Relaxed structures from a DFT study of Al vacancy in Cu2Al3 (P-3m1)

They can include metastable forms and reference structures, such as a clean host or a free molecule. Learned potentials proposed many of the starting structures, and made any amorphous part.

A periodic cell (Al80Cu54), relaxed in r2SCAN:
134
Lattice="6.1526 -10.6565 0 -6.1526 -10.6565 0 0 0 -14.975" pbc="T T T"
Al 2.052 -17.756 -14.964
Al 0.009 -14.206 -14.968
Al 4.092 -14.204 -14.965
Al -2.046 -10.66 -14.972
Al 2.052 -10.666 -14.968
Al 6.148 -10.661 -14.964
Al 0.002 -7.1 -14.97
Al 4.101 -7.104 -14.96
Al 2.047 -3.557 -14.97
Cu -0.001 -16.579 -14.177
Cu -2.054 -13.029 -14.191
Cu -4.103 -9.473 -14.183
Cu 0.001 -9.468 -14.191
Cu 4.103 -9.471 -14.177
Cu -2.053 -5.918 -14.18
Cu 2.054 -5.923 -14.157
Cu -0.003 -2.369 -14.18
Cu 2.049 -13.024 -14.143
Al -0.002 -18.945 -13.212
Al -2.044 -15.387 -13.2
Al 2.046 -15.377 -13.212
Al -4.099 -11.848 -13.22
Al 0.005 -11.844 -13.219
Al 4.085 -11.845 -13.212
Al -2.043 -8.288 -13.22
Al 2.048 -8.299 -13.2
Al -0.004 -4.735 -13.214
Al 0.005 -16.569 -11.722
Al -2.032 -13.014 -11.735
Al -4.09 -9.48 -11.724
Al -0.001 -9.495 -11.735
Al 4.096 -9.482 -11.722
Al -2.069 -5.917 -11.727
Al 2.056 -5.924 -11.702
Al -0.012 -2.355 -11.727
Al 2.026 -13.011 -11.61
Cu 0.007 -18.95 -10.777
Cu 2.023 -15.391 -10.756
Cu -4.093 -11.836 -10.77
Cu -0.027 -11.826 -10.778
Cu 4.086 -11.819 -10.756
Cu -2.051 -8.299 -10.77
Cu -0.044 -4.712 -10.763
Cu -1.993 -15.361 -10.735
Cu 2.052 -8.355 -10.735
Al -2.048 -17.763 -9.982
Al 2.05 -17.76 -9.978
Al 6.15 -10.657 -9.978
Al 0.006 -7.094 -10.009
Al 2.044 -3.564 -10.01
Al 3.989 -14.144 -9.93
Al -2.019 -10.676 -9.891
Al 0.182 -14.022 -9.691
Al 1.979 -10.908 -9.691
Cu 0.004 -16.521 -9.203
Cu -2.076 -13.061 -9.241
Cu -4.098 -9.475 -9.189
Cu 4.054 -9.505 -9.203
Cu 0.018 -9.433 -9.241
Cu -2.046 -5.897 -9.2
Cu 2.057 -5.924 -9.184
Cu -0.019 -2.385 -9.201
Al -0.013 -18.938 -8.247
Al -2.061 -15.382 -8.23
Al 2.085 -15.375 -8.231
Al -4.102 -11.863 -8.24
Al 4.103 -11.88 -8.231
Cu -0.042 -11.817 -8.244
Al -2.032 -8.278 -8.24
Al 2.036 -8.286 -8.23
Al 0.007 -4.741 -8.24
Al 1.903 -12.94 -6.998
Al -1.951 -12.966 -6.8
Al -0.002 -9.59 -6.8
Al 0.009 -16.569 -6.744
Al -4.098 -9.475 -6.746
Al 4.099 -9.485 -6.744
Al -2.049 -5.924 -6.741
Al 2.059 -5.926 -6.736
Al 0.004 -2.369 -6.741
Cu -0.001 -18.945 -5.788
Cu -2.043 -15.379 -5.79
Cu 2.055 -15.366 -5.796
Cu 4.079 -11.859 -5.796
Cu -4.092 -11.846 -5.792
Cu -2.042 -8.296 -5.792
Cu 2.043 -8.303 -5.79
Cu 0.004 -4.739 -5.795
Cu 0.01 -11.847 -5.726
Al 2.053 -17.753 -5.002
Al -4.095 -14.21 -5.015
Al 0.003 -14.217 -4.993
Al -2.052 -10.657 -4.996
Al 2.059 -10.656 -4.993
Al 6.147 -10.664 -5.002
Al 0.004 -7.11 -5.015
Al 4.097 -7.103 -4.998
Al -2.047 -3.555 -5.017
Cu 2.056 -13.028 -4.276
Cu -0.002 -16.585 -4.194
Cu -2.05 -13.028 -4.223
Cu -4.104 -9.472 -4.202
Cu 0.003 -9.473 -4.223
Cu 4.107 -9.468 -4.194
Cu -2.046 -5.924 -4.199
Cu 2.049 -5.92 -4.185
Cu 0.005 -2.372 -4.199
Al 2.052 -15.386 -3.258
Al 4.096 -11.846 -3.258
Al 0 -18.945 -3.238
Al -2.049 -15.392 -3.243
Al -4.098 -11.845 -3.248
Al 0.01 -11.847 -3.245
Al -2.046 -8.291 -3.248
Al 2.051 -8.292 -3.243
Al -0.001 -4.736 -3.249
Al -2.049 -13.025 -1.758
Al 2.055 -13.028 -1.762
Al 0.001 -9.475 -1.758
Al -2.053 -5.921 -1.75
Al -0.001 -2.367 -1.75
Al 0.003 -16.578 -1.743
Al -4.101 -9.474 -1.749
Al 4.104 -9.476 -1.743
Al 2.051 -5.921 -1.736
Cu 0.003 -18.948 -0.779
Cu -2.047 -15.391 -0.781
Cu 2.052 -15.392 -0.799
Cu -4.101 -11.841 -0.792
Cu 0.003 -11.843 -0.802
Cu 4.102 -11.843 -0.799
Cu -2.05 -8.29 -0.792
Cu 2.05 -8.294 -0.781
Cu -0.007 -4.733 -0.789

A periodic cell (Al80Cu54), relaxed in r2SCAN:
134
Lattice="6.1526 -10.6565 0 -6.1526 -10.6565 0 0 0 -14.975" pbc="T T T"
Al -4.102 -7.105 -14.968
Al 4.102 -7.105 -14.968
Al 0 0 -14.968
Cu 0 -16.573 -14.182
Cu -2.056 -13.028 -14.19
Cu 2.056 -13.028 -14.19
Cu -4.098 -9.475 -14.182
Cu 0 -9.466 -14.19
Cu 4.098 -9.475 -14.182
Cu -2.051 -5.921 -14.176
Cu 2.051 -5.921 -14.176
Cu 0 -2.368 -14.176
Al 0 -11.841 -13.25
Al 0 -18.945 -13.22
Al -2.049 -15.387 -13.219
Al 2.049 -15.387 -13.219
Al -4.096 -11.842 -13.219
Al 4.096 -11.842 -13.219
Al -2.046 -8.293 -13.219
Al 2.047 -8.293 -13.219
Al 0 -4.737 -13.224
Al 0 -16.566 -11.72
Al -2.035 -13.016 -11.734
Al 2.036 -13.016 -11.734
Al -4.092 -9.478 -11.72
Al 0 -9.49 -11.734
Al 4.093 -9.478 -11.72
Al -2.06 -5.926 -11.722
Al 2.06 -5.926 -11.722
Al 0 -2.358 -11.722
Cu 0 -18.945 -10.779
Cu -2.038 -15.386 -10.759
Cu 2.039 -15.386 -10.759
Cu -4.089 -11.834 -10.759
Cu 0 -11.841 -10.811
Cu 4.089 -11.834 -10.759
Cu -2.051 -8.303 -10.759
Cu 2.051 -8.303 -10.759
Cu 0 -4.737 -10.78
Al -4.103 -7.105 -9.956
Al 0 -7.096 -9.99
Al 4.103 -7.105 -9.956
Al -2.044 -3.556 -9.99
Al 2.044 -3.556 -9.99
Al 0 0.001 -9.956
Al 0 -14.153 -9.892
Al -2.002 -10.685 -9.892
Al 2.002 -10.685 -9.892
Cu 0 -16.555 -9.184
Cu -2.093 -13.049 -9.214
Cu 2.093 -13.049 -9.214
Cu -4.082 -9.484 -9.184
Cu 4.082 -9.484 -9.184
Cu 0 -9.424 -9.214
Cu -2.053 -5.922 -9.184
Cu 2.053 -5.922 -9.184
Cu 0 -2.366 -9.184
Cu 0 -11.841 -8.3
Al 0 -18.945 -8.234
Al -2.07 -15.358 -8.216
Al 2.071 -15.358 -8.216
Al -4.081 -11.875 -8.216
Al 4.081 -11.875 -8.216
Al -2.01 -8.289 -8.216
Al 2.011 -8.289 -8.216
Al 0 -4.736 -8.236
Al -1.753 -12.853 -6.777
Al 1.754 -12.853 -6.777
Al 0 -9.816 -6.777
Al 0 -16.562 -6.739
Al -4.089 -9.48 -6.739
Al 4.089 -9.48 -6.739
Al -2.06 -5.926 -6.731
Al 2.061 -5.926 -6.731
Al 0 -2.357 -6.73
Cu 0 -18.945 -5.788
Cu -2.03 -15.356 -5.779
Cu 2.03 -15.356 -5.779
Cu -4.059 -11.841 -5.779
Cu 4.06 -11.841 -5.779
Cu -2.029 -8.325 -5.779
Cu 2.03 -8.325 -5.779
Cu 0 -4.737 -5.796
Al 0 -14.13 -4.985
Al -1.983 -10.696 -4.985
Al 1.983 -10.696 -4.985
Al -4.096 -7.102 -4.992
Al 0 -7.101 -5.023
Al 4.097 -7.102 -4.992
Al -2.048 -3.554 -5.023
Al 2.048 -3.554 -5.023
Al 0 -0.006 -4.992
Cu 0 -16.553 -4.21
Cu -2.071 -13.037 -4.235
Cu 2.071 -13.036 -4.235
Cu -4.081 -9.485 -4.21
Cu 4.081 -9.485 -4.21
Cu 0 -9.45 -4.235
Cu -2.046 -5.918 -4.192
Cu 2.046 -5.918 -4.192
Cu 0 -2.374 -4.192
Al 0 -11.841 -3.369
Al 0 -18.945 -3.254
Al 0 -4.737 -3.253
Al -2.059 -15.39 -3.245
Al 2.059 -15.39 -3.245
Al -4.103 -11.849 -3.245
Al 4.103 -11.849 -3.245
Al -2.044 -8.283 -3.245
Al 2.044 -8.283 -3.245
Al 0 -16.576 -1.754
Al -2.047 -13.023 -1.769
Al 2.047 -13.023 -1.768
Al -4.101 -9.473 -1.754
Al 0 -9.477 -1.768
Al 4.101 -9.473 -1.754
Al -2.051 -5.921 -1.747
Al 2.052 -5.921 -1.747
Al 0 -2.367 -1.747
Cu 0 -11.841 -0.856
Cu 0 -18.945 -0.792
Cu -2.051 -15.393 -0.79
Cu 2.051 -15.393 -0.79
Cu -4.102 -11.841 -0.79
Cu 4.102 -11.841 -0.79
Cu -2.051 -8.288 -0.79
Cu 2.051 -8.288 -0.79
Cu 0 -4.737 -0.791
Al 0 -14.199 -0.014
Al -2.042 -10.662 -0.013
Al 2.043 -10.662 -0.014
Al 0 -7.105 -0.003
Al -2.051 -3.552 -0.003
Al 2.051 -3.552 -0.003

A periodic cell (Al80Cu54), relaxed in r2SCAN:
134
Lattice="6.1526 -10.6565 0 -6.1526 -10.6565 0 0 0 -14.975" pbc="T T T"
Al -2.051 -10.655 -14.968
Al 2.05 -10.654 -14.967
Al -4.101 -7.104 -14.967
Al 0 -7.103 -14.97
Al 4.1 -7.104 -14.968
Al -2.05 -3.552 -14.967
Al 2.05 -3.552 -14.968
Al 0 0.001 -14.955
Cu -0.001 -16.578 -14.182
Cu -2.053 -13.022 -14.182
Cu 2.053 -13.023 -14.182
Cu -4.104 -9.473 -14.172
Cu -0.001 -9.473 -14.174
Cu 4.103 -9.472 -14.172
Cu -2.053 -5.918 -14.174
Cu 2.052 -5.918 -14.174
Cu 0 -2.365 -14.172
Al 0 -18.926 -13.213
Al -2.039 -15.385 -13.201
Al 2.038 -15.385 -13.2
Al 0 -11.853 -13.201
Al -4.086 -11.849 -13.213
Al 4.086 -11.848 -13.213
Al -2.052 -8.287 -13.219
Al 2.051 -8.288 -13.218
Al 0 -4.735 -13.218
Al 0 -16.543 -11.711
Al -2.022 -13.04 -11.711
Al 2.022 -13.04 -11.711
Al -4.107 -9.475 -11.724
Al 0 -9.489 -11.717
Al 4.106 -9.474 -11.724
Al -2.066 -5.911 -11.717
Al 2.065 -5.911 -11.717
Al 0 -2.361 -11.724
Cu 0 -18.949 -10.772
Cu -4.106 -11.837 -10.773
Cu 4.105 -11.838 -10.773
Cu -2.06 -8.292 -10.772
Cu 2.059 -8.292 -10.773
Cu 0 -4.725 -10.773
Cu -2.015 -15.371 -10.736
Cu 2.013 -15.371 -10.736
Cu 0 -11.882 -10.736
Al -2.038 -17.737 -9.984
Al 2.037 -17.737 -9.984
Al -4.075 -14.208 -9.984
Al 4.075 -14.208 -9.983
Al -2.038 -10.678 -9.983
Al 2.037 -10.678 -9.983
Al 0 -7.103 -9.995
Al 0 0.001 -9.972
Cu -0.002 -16.533 -9.232
Cu -2.015 -13.043 -9.232
Cu 2.014 -13.044 -9.231
Cu -4.093 -9.466 -9.195
Cu 0 -9.467 -9.195
Cu 4.093 -9.466 -9.195
Cu -2.048 -5.921 -9.195
Cu 2.047 -5.921 -9.195
Cu 0 -2.377 -9.195
Al -2.023 -15.374 -8.257
Al 2.022 -15.375 -8.257
Al 0 -11.873 -8.257
Al 0 -18.926 -8.25
Al -4.087 -11.848 -8.25
Al 4.087 -11.848 -8.25
Al -2.046 -8.284 -8.243
Al 2.046 -8.284 -8.243
Al 0 -4.741 -8.243
Al -0.001 -16.562 -6.767
Al -2.039 -13.03 -6.767
Al 2.039 -13.03 -6.767
Al 0 -9.49 -6.755
Al -2.067 -5.91 -6.755
Al 2.067 -5.91 -6.755
Al -4.102 -9.471 -6.749
Al 4.101 -9.471 -6.749
Al 0 -2.368 -6.749
Cu 0 -18.942 -5.793
Cu -2.053 -15.393 -5.785
Cu 2.053 -15.393 -5.785
Cu -4.101 -11.84 -5.793
Cu 0 -11.837 -5.785
Cu 4.1 -11.841 -5.793
Cu -2.049 -8.287 -5.795
Cu 2.049 -8.286 -5.795
Cu 0 -4.737 -5.795
Al 0 -14.208 -4.99
Al -2.052 -10.655 -4.999
Al 2.052 -10.655 -4.999
Al -4.102 -7.104 -5
Al 0 -7.103 -5.013
Al 4.102 -7.104 -5
Al -2.05 -3.55 -5
Al 2.05 -3.55 -5
Al 0 0.001 -4.997
Cu 0 -16.575 -4.205
Cu -2.05 -13.024 -4.205
Cu 2.05 -13.024 -4.205
Cu -4.104 -9.473 -4.199
Cu 0 -9.474 -4.204
Cu 4.103 -9.472 -4.198
Cu -2.053 -5.918 -4.204
Cu 2.053 -5.918 -4.204
Cu 0 -2.365 -4.199
Al 0 -18.94 -3.244
Al -2.051 -15.392 -3.244
Al 2.05 -15.392 -3.244
Al -4.098 -11.842 -3.244
Al 0 -11.84 -3.244
Al 4.098 -11.841 -3.244
Al -2.048 -8.286 -3.249
Al 2.048 -8.286 -3.248
Al 0 -4.738 -3.249
Al 0 -16.575 -1.748
Al -2.05 -13.024 -1.748
Al 2.05 -13.024 -1.748
Al -4.104 -9.473 -1.744
Al 0 -9.475 -1.748
Al 4.104 -9.473 -1.743
Al -2.054 -5.917 -1.748
Al 2.054 -5.917 -1.748
Al 0 -2.364 -1.744
Cu 0 -18.942 -0.788
Cu -2.05 -15.391 -0.787
Cu 2.05 -15.392 -0.787
Cu -4.1 -11.841 -0.788
Cu 0 -11.841 -0.787
Cu 4.099 -11.841 -0.788
Cu -2.049 -8.286 -0.794
Cu 2.049 -8.286 -0.794
Cu 0 -4.737 -0.794
Al 0 -14.208 -0.002

A periodic cell (Al80Cu54), relaxed in r2SCAN:
134
Lattice="6.1526 -10.6565 0 -6.1526 -10.6565 0 0 0 -14.975" pbc="T T T"
Al 0 -14.203 -14.969
Al -2.041 -10.651 -14.968
Al 2.041 -10.65 -14.967
Al -4.096 -7.107 -14.972
Al 0 -7.115 -14.972
Al 4.096 -7.106 -14.973
Al -2.047 -3.551 -14.972
Al 2.048 -3.551 -14.972
Al 0 -0.001 -14.947
Cu 0 -16.576 -14.182
Cu -2.053 -13.025 -14.178
Cu 2.053 -13.024 -14.178
Cu -4.103 -9.475 -14.178
Cu 4.104 -9.475 -14.177
Cu -2.046 -5.92 -14.189
Cu 2.046 -5.92 -14.189
Cu 0 -2.364 -14.155
Cu 0 -9.469 -14.141
Al 0 -18.927 -13.212
Al -2.057 -15.393 -13.223
Al 2.057 -15.393 -13.223
Al -4.079 -11.85 -13.198
Al 0 -11.829 -13.219
Al 4.08 -11.849 -13.197
Al -2.045 -8.292 -13.223
Al 2.045 -8.292 -13.222
Al 0 -4.736 -13.213
Al 0 -16.515 -11.704
Al -1.99 -13.054 -11.706
Al 1.991 -13.054 -11.706
Al -4.099 -9.47 -11.728
Al 4.099 -9.469 -11.727
Al -2.055 -5.921 -11.732
Al 2.055 -5.921 -11.732
Al 0.001 -2.361 -11.704
Al 0.001 -9.479 -11.614
Cu 0.001 -18.937 -10.778
Cu -2.062 -15.398 -10.776
Cu 2.061 -15.399 -10.776
Cu -4.057 -11.819 -10.752
Cu 0.001 -11.845 -10.77
Cu 4.057 -11.819 -10.751
Cu -2.064 -8.282 -10.776
Cu 2.065 -8.281 -10.774
Cu 0 -4.771 -10.759
Al -2.045 -17.754 -9.987
Al 2.045 -17.754 -9.987
Al -4.097 -14.205 -9.994
Cu -0.001 -14.217 -9.988
Al 4.098 -14.205 -9.994
Al 0 0 -9.988
Al -1.932 -10.598 -9.905
Al 1.933 -10.597 -9.902
Al 0 -7.217 -9.933
Cu 0 -16.595 -9.198
Cu -2.063 -12.997 -9.209
Cu 2.064 -13 -9.208
Cu -4.078 -9.481 -9.201
Cu 4.079 -9.482 -9.2
Cu -2.039 -5.926 -9.207
Cu 2.039 -5.925 -9.207
Cu 0 -2.368 -9.184
Al -1.997 -15.357 -8.276
Al 1.998 -15.358 -8.276
Al 0 -11.903 -8.275
Al -2.018 -8.298 -8.258
Al 2.02 -8.297 -8.258
Al 0 -18.948 -8.248
Al -4.097 -11.841 -8.238
Al 4.097 -11.842 -8.238
Al 0 -4.739 -8.244
Al 0.001 -9.508 -6.89
Al 0 -16.583 -6.752
Al -2.054 -13.025 -6.75
Al -2.073 -5.914 -6.762
Al 2.073 -5.913 -6.762
Al 2.054 -13.026 -6.749
Al -4.096 -9.466 -6.747
Al 4.097 -9.467 -6.746
Al 0 -2.369 -6.739
Cu 0 -18.949 -5.786
Cu -2.05 -15.393 -5.798
Cu 2.05 -15.395 -5.798
Cu -4.103 -11.837 -5.785
Cu 0 -11.832 -5.806
Cu 4.103 -11.837 -5.784
Cu -2.037 -8.294 -5.808
Cu 2.037 -8.294 -5.807
Cu 0 -4.741 -5.797
Al 0 -14.204 -5.004
Al -2.052 -10.657 -4.999
Al 2.052 -10.656 -4.998
Al -4.096 -7.109 -5
Al 0 -7.104 -5.024
Al 4.097 -7.109 -5
Al -2.048 -3.551 -4.996
Al 2.048 -3.55 -4.995
Al 0 -0.002 -4.991
Cu 0 -9.471 -4.254
Cu 0 -16.578 -4.206
Cu -2.052 -13.026 -4.2
Cu 2.053 -13.025 -4.2
Cu -4.106 -9.475 -4.197
Cu 4.105 -9.474 -4.196
Cu -2.05 -5.918 -4.211
Cu 2.051 -5.918 -4.211
Cu 0 -2.366 -4.183
Al 0 -11.835 -3.259
Al -2.044 -8.29 -3.262
Al 2.044 -8.29 -3.261
Al 0 -18.945 -3.239
Al -2.051 -15.392 -3.25
Al 2.052 -15.391 -3.25
Al -4.099 -11.84 -3.236
Al 4.099 -11.84 -3.235
Al 0 -4.74 -3.249
Al 0 -16.575 -1.752
Al 0 -9.474 -1.76
Al -2.053 -5.922 -1.757
Al 2.053 -5.922 -1.757
Al -2.047 -13.024 -1.747
Al 2.047 -13.024 -1.747
Al -4.101 -9.471 -1.744
Al 4.101 -9.471 -1.744
Al 0 -2.366 -1.731
Cu 0 -18.943 -0.784
Cu -2.05 -15.393 -0.795
Cu 2.05 -15.393 -0.795
Cu -4.096 -11.837 -0.777
Cu 0 -11.839 -0.803
Cu 4.096 -11.837 -0.776
Cu -2.048 -8.288 -0.806
Cu 2.048 -8.288 -0.806
Cu 0 -4.745 -0.791

A periodic cell (Al80Cu54), relaxed in r2SCAN:
134
Lattice="6.1526 -10.6565 0 -6.1526 -10.6565 0 0 0 -14.975" pbc="T T T"
Al 0 -21.308 -14.953
Cu 0 -16.569 -14.181
Cu -2.049 -13.025 -14.166
Cu 2.05 -13.024 -14.166
Cu -4.097 -9.475 -14.181
Cu 0 -9.467 -14.18
Cu 4.098 -9.475 -14.181
Cu -2.046 -5.92 -14.184
Cu 2.047 -5.92 -14.185
Cu 0.001 -2.366 -14.174
Al 0 -18.923 -13.223
Al -2.054 -15.392 -13.219
Al 2.054 -15.392 -13.219
Al -4.08 -11.851 -13.21
Al 4.081 -11.851 -13.21
Al 0 -11.833 -13.223
Al -2.049 -8.288 -13.224
Al 2.05 -8.289 -13.224
Al 0 -4.733 -13.219
Al 0 -16.516 -11.702
Al -1.991 -13.054 -11.693
Al 1.992 -13.054 -11.693
Al -4.103 -9.473 -11.727
Al 0 -9.479 -11.722
Al 4.104 -9.473 -11.726
Al -2.056 -5.917 -11.726
Al 2.056 -5.918 -11.726
Al 0.001 -2.361 -11.723
Cu 0 -18.939 -10.783
Cu -2.065 -15.402 -10.766
Cu 2.064 -15.402 -10.765
Cu -4.098 -11.841 -10.77
Cu 4.099 -11.841 -10.77
Cu -2.054 -8.287 -10.775
Cu 2.055 -8.287 -10.775
Cu 0 -4.732 -10.77
Cu 0.001 -11.826 -10.743
Al 0 -21.31 -9.973
Al -2.046 -17.757 -9.978
Al 2.046 -17.757 -9.978
Al -4.09 -14.204 -9.977
Cu -0.001 -14.213 -10.01
Al 4.091 -14.205 -9.977
Al -2.046 -10.66 -9.988
Al 2.048 -10.661 -9.987
Al 0.001 -7.107 -9.983
Cu 0 -16.584 -9.195
Cu -2.049 -13.013 -9.189
Cu 2.05 -13.015 -9.189
Cu -4.095 -9.473 -9.187
Cu 0.001 -9.483 -9.185
Cu 4.095 -9.474 -9.187
Cu -2.056 -5.917 -9.192
Cu 2.056 -5.916 -9.192
Cu 0 -2.37 -9.187
Al -2.001 -15.355 -8.261
Al 2.001 -15.357 -8.261
Al 0 -18.94 -8.242
Al 0.001 -11.893 -8.189
Al -4.092 -11.849 -8.235
Al 4.093 -11.85 -8.234
Al -2.038 -8.286 -8.236
Al 2.039 -8.286 -8.236
Al 0.001 -4.739 -8.238
Al 0 -16.579 -6.747
Al -2.014 -12.996 -6.731
Al 2.015 -12.997 -6.731
Al 0 -9.559 -6.738
Al -4.099 -9.472 -6.742
Al 4.099 -9.473 -6.742
Al -2.075 -5.912 -6.746
Al 2.076 -5.912 -6.746
Al 0 -2.362 -6.733
Cu 0 -18.947 -5.789
Cu -2.032 -15.377 -5.785
Cu 2.032 -15.378 -5.784
Cu -4.086 -11.83 -5.774
Cu 4.086 -11.83 -5.773
Cu -2.046 -8.31 -5.784
Cu 2.046 -8.31 -5.784
Cu 0.001 -4.738 -5.795
Al 0 -14.084 -5.06
Al 0 -21.31 -4.981
Al -2.05 -17.76 -4.986
Al -1.953 -10.714 -5.046
Al 1.952 -10.715 -5.047
Al -4.102 -7.104 -4.985
Al 0 -7.1 -5.018
Al -2.046 -3.553 -4.993
Al 2.047 -3.553 -4.993
Cu 0 -16.533 -4.22
Cu -2.064 -13.03 -4.2
Cu 2.065 -13.031 -4.2
Cu -4.069 -9.491 -4.215
Cu 0 -9.456 -4.211
Cu 4.069 -9.491 -4.215
Cu -2.048 -5.919 -4.202
Cu 2.049 -5.919 -4.202
Cu 0 -2.366 -4.189
Al 0 -11.84 -3.354
Al 0 -18.94 -3.259
Al -2.051 -15.386 -3.245
Al 2.052 -15.386 -3.245
Al -4.097 -11.843 -3.235
Al 4.098 -11.844 -3.235
Al -2.044 -8.287 -3.248
Al 2.044 -8.286 -3.247
Al 0 -4.737 -3.248
Al 0 -16.57 -1.758
Al -4.101 -9.472 -1.755
Al 0 -9.479 -1.758
Al 4.101 -9.473 -1.755
Al -2.054 -5.919 -1.753
Al 2.056 -5.919 -1.753
Al -2.046 -13.021 -1.747
Al 2.046 -13.021 -1.747
Al 0 -2.362 -1.741
Cu 0 -18.942 -0.802
Cu -2.049 -15.393 -0.791
Cu 2.051 -15.393 -0.79
Cu -4.103 -11.836 -0.781
Cu 0.001 -11.839 -0.838
Cu 4.104 -11.836 -0.781
Cu -2.051 -8.287 -0.794
Cu 2.052 -8.287 -0.794
Cu 0.001 -4.736 -0.79
Al -2.049 -17.76 -0.002
Al -4.097 -14.205 0
Al 0.001 -14.197 -0.002
Al 4.099 -14.205 0
Al -2.041 -10.66 -0.006
Al 2.042 -10.66 -0.005
Al -4.103 -7.104 -0.001
Al 0 -7.107 -0.006

A periodic cell (Al80Cu54), relaxed in r2SCAN:
134
Lattice="6.1526 -10.6565 0 -6.1526 -10.6565 0 0 0 -14.975" pbc="T T T"
Al 0 -21.311 -14.967
Al 2.049 -17.762 -14.967
Al 0 -14.212 -14.971
Al -2.054 -10.655 -14.971
Al 2.054 -10.655 -14.971
Al 4.104 -7.106 -14.967
Cu 0 -16.579 -14.172
Cu -2.051 -13.025 -14.177
Cu 2.05 -13.025 -14.177
Cu -4.104 -9.472 -14.172
Cu 0 -9.474 -14.177
Cu 4.104 -9.472 -14.172
Cu -2.052 -5.922 -14.19
Cu 2.052 -5.921 -14.19
Cu 0 -2.367 -14.19
Al 0 -18.945 -13.212
Al -2.052 -15.388 -13.22
Al 2.052 -15.388 -13.22
Al -4.098 -11.845 -13.22
Al 0 -11.841 -13.196
Al 4.098 -11.845 -13.22
Al -2.045 -8.29 -13.22
Al 2.045 -8.29 -13.22
Al 0 -4.737 -13.24
Al 0 -16.558 -11.715
Al -2.021 -13.008 -11.72
Al 2.021 -13.008 -11.72
Al -4.085 -9.482 -11.716
Al 0 -9.507 -11.721
Al 4.085 -9.482 -11.715
Al -2.058 -5.925 -11.733
Al 2.058 -5.925 -11.733
Al 0 -2.361 -11.733
Cu 0 -18.945 -10.773
Cu -2.046 -15.391 -10.77
Cu 2.046 -15.391 -10.769
Cu -4.097 -11.837 -10.77
Cu 4.097 -11.838 -10.769
Cu -2.051 -8.295 -10.769
Cu 2.051 -8.294 -10.769
Cu 0 -4.737 -10.8
Cu 0.001 -11.841 -10.69
Al -4.102 -7.105 -9.968
Al 0 -7.087 -10.011
Al 4.102 -7.105 -9.968
Al -2.036 -3.561 -10.01
Al 2.036 -3.561 -10.011
Al 0 0 -9.967
Al 0 -14.168 -9.879
Al -2.015 -10.677 -9.88
Al 2.016 -10.677 -9.879
Cu 0 -16.569 -9.187
Cu -2.094 -13.049 -9.247
Cu 2.094 -13.05 -9.246
Cu -4.094 -9.477 -9.187
Cu 4.095 -9.477 -9.187
Cu 0 -9.423 -9.247
Cu -2.055 -5.923 -9.19
Cu 2.055 -5.923 -9.19
Cu 0 -2.364 -9.19
Al 0 -18.945 -8.236
Al -2.053 -15.36 -8.231
Al 2.052 -15.36 -8.231
Al -4.073 -11.859 -8.231
Al 4.074 -11.859 -8.231
Al -2.021 -8.304 -8.231
Al 2.022 -8.303 -8.231
Al 0 -4.737 -8.249
Al -1.901 -12.939 -6.809
Al 1.901 -12.938 -6.809
Al 0 -9.646 -6.809
Al 0 -16.575 -6.742
Al -4.1 -9.474 -6.742
Al 4.1 -9.474 -6.742
Al -2.059 -5.926 -6.748
Al 2.059 -5.926 -6.748
Al 0 -2.359 -6.748
Cu 0 -18.945 -5.782
Cu -2.049 -15.385 -5.785
Cu 2.048 -15.385 -5.785
Cu -4.094 -11.843 -5.785
Cu 4.094 -11.843 -5.785
Cu -2.045 -8.295 -5.785
Cu 2.045 -8.295 -5.785
Cu 0 -4.737 -5.799
Cu 0 -11.841 -5.675
Al -4.091 -14.203 -5.037
Al 0 -14.202 -5.019
Al 4.091 -14.203 -5.038
Al -2.045 -10.66 -5.019
Al 2.045 -10.66 -5.019
Al -4.099 -7.103 -4.992
Al 0 -7.117 -5.037
Al 4.099 -7.103 -4.993
Al 0 -0.003 -4.993
Cu 0 -16.574 -4.199
Cu -2.057 -13.028 -4.207
Cu 2.056 -13.028 -4.207
Cu -4.099 -9.474 -4.199
Cu -0.001 -9.466 -4.207
Cu 4.099 -9.475 -4.199
Cu -2.047 -5.918 -4.209
Cu 2.047 -5.918 -4.209
Cu 0 -2.373 -4.209
Al 0 -4.737 -3.262
Al 0 -18.945 -3.242
Al -2.053 -15.388 -3.248
Al 2.053 -15.388 -3.248
Al -4.098 -11.845 -3.248
Al 0 -11.841 -3.212
Al 4.098 -11.845 -3.248
Al -2.045 -8.29 -3.248
Al 2.045 -8.29 -3.248
Al -2.052 -5.921 -1.758
Al 2.051 -5.921 -1.758
Al 0 -2.368 -1.758
Al 0 -16.575 -1.744
Al -2.055 -13.028 -1.748
Al 2.055 -13.028 -1.748
Al -4.099 -9.474 -1.744
Al 0 -9.467 -1.748
Al 4.099 -9.474 -1.744
Cu 0 -18.945 -0.787
Cu -2.053 -15.396 -0.792
Cu 2.053 -15.396 -0.791
Cu -4.106 -11.841 -0.792
Cu 0 -11.841 -0.776
Cu 4.105 -11.841 -0.791
Cu -2.053 -8.286 -0.792
Cu 2.053 -8.285 -0.792
Cu 0 -4.737 -0.804
Al 0 -7.106 -0.005
Al -2.052 -3.552 -0.005
Al 2.052 -3.552 -0.005
